Relaxed surfaces of Sr2TiO4 (I4/mmm)

Miller indices refer to the conventional cell with roughly a = 3.9 Å, c = 12.6 Å. A slab's termination, or an adsorbate's site, needn't be the most stable one. Unless it was free, the lattice is the bulk crystal's, which may come from another functional.

A (001) slab with H added as an adsorbate (1 H, 16 O, 8 Sr and 4 Ti atoms, net moment 1 μB), relaxed in r2SCAN+U with the first 10 atoms held:
29
Lattice="3.8916 3.8916 0 -3.8916 3.8916 0 0 0 25.6753" pbc="T T F"
O -3.879 3.888 6.467
O 0.012 3.893 6.466
Sr 1.932 1.945 6.636
Sr 1.929 5.836 6.635
O -0.002 1.945 8.42
O -1.942 3.895 8.423
Ti -0.007 3.891 8.413
O 1.95 3.883 8.421
Ti 3.884 3.892 8.413
O 0.01 5.836 8.424
Sr 1.944 5.837 10.214
Sr 1.943 1.945 10.275
O -3.889 3.892 10.461
O 0.005 3.889 10.462
O -1.944 1.945 12.71
O -1.946 5.836 12.781
Sr 0 -0.001 12.893
Sr 0 3.89 12.895
Ti -1.945 1.945 14.55
O -0.039 1.946 14.815
O -1.947 3.852 14.81
O 1.948 3.93 14.809
Ti -1.946 5.836 14.818
O 0.04 5.836 14.812
Sr 0 3.892 16.566
Sr 0 7.781 16.559
O -1.943 5.837 16.717
O -1.947 1.947 17.117
H -1.943 1.948 18.085

A (001) slab (16 O, 8 Sr and 4 Ti atoms), relaxed in r2SCAN+U with the first 10 atoms held:
28
Lattice="3.8916 3.8916 0 -3.8916 3.8916 0 0 0 25.6753" pbc="T T F"
O -3.879 3.888 6.467
O 0.012 3.893 6.466
Sr 1.932 1.945 6.636
Sr 1.929 5.836 6.635
O -0.002 1.945 8.42
O -1.942 3.895 8.423
Ti -0.007 3.891 8.413
O 1.95 3.883 8.421
Ti 3.884 3.892 8.413
O 0.01 5.836 8.424
Sr 1.943 1.944 10.285
Sr 1.944 5.835 10.283
O 0.003 0.004 10.427
O 0.006 3.893 10.427
O -1.946 5.834 12.754
O 1.946 5.836 12.755
Sr 0.001 0.003 12.897
Sr 0 3.894 12.897
Ti 1.946 1.949 14.768
Ti -1.945 1.951 14.768
O 0.001 1.952 14.76
O -1.947 3.896 14.759
O 1.948 3.896 14.759
O 0 5.841 14.759
Sr 0 0.006 16.548
Sr 0 3.898 16.547
O -1.945 1.958 16.715
O 1.947 1.958 16.715
